Relaxed crystal structures

TaFe3B2 (P6/mmm), no spin, relaxed in PBE:
{"group": "P6/mmm", "cell": {"a": 4.966, "c": 2.806}, "sites": [["Ta", "1a", 0, 0, 0], ["B", "2c", "1/3", "2/3", 0], ["Fe", "3g", 0.5, 0, 0.5]]}

HfNi5 (P6/mmm), relaxed in PBE:
{"group": "P6/mmm", "cell": {"a": 4.725, "c": 3.962}, "sites": [["Hf", "1a", 0, 0, 0], ["Ni", "2c", "1/3", "2/3", 0], ["Ni", "3g", 0.5, 0, 0.5]]}

HfCo5 (P6/mmm), relaxed in PBE:
{"group": "P6/mmm", "cell": {"a": 4.739, "c": 3.965}, "sites": [["Hf", "1a", 0, 0, 0], ["Co", "2c", "1/3", "2/3", 0], ["Co", "3g", 0.5, 0, 0.5]]}

HfCo3Ni2 (P6/mmm), relaxed in PBE:
{"group": "P6/mmm", "cell": {"a": 4.698, "c": 4.017}, "sites": [["Hf", "1a", 0, 0, 0], ["Ni", "2c", "1/3", "2/3", 0], ["Co", "3g", 0.5, 0, 0.5]]}

ZrCo3Ni2 (P6/mmm), relaxed in PBE:
{"group": "P6/mmm", "cell": {"a": 4.718, "c": 4.015}, "sites": [["Zr", "1a", 0, 0, 0], ["Ni", "2c", "1/3", "2/3", 0], ["Co", "3g", 0.5, 0, 0.5]]}

TaCo3Si2 (P6/mmm), relaxed in PBE:
{"group": "P6/mmm", "cell": {"a": 4.865, "c": 3.588}, "sites": [["Ta", "1a", 0, 0, 0], ["Si", "2c", "1/3", "2/3", 0], ["Co", "3g", 0.5, 0, 0.5]]}

VCo3B2 (P6/mmm), relaxed in PBE:
{"group": "P6/mmm", "cell": {"a": 4.772, "c": 2.904}, "sites": [["V", "1a", 0, 0, 0], ["B", "2c", "1/3", "2/3", 0], ["Co", "3g", 0.5, 0, 0.5]]}

ZrNi5 (P6/mmm), relaxed in PBE:
{"group": "P6/mmm", "cell": {"a": 4.743, "c": 3.964}, "sites": [["Zr", "1a", 0, 0, 0], ["Ni", "2c", "1/3", "2/3", 0], ["Ni", "3g", 0.5, 0, 0.5]]}
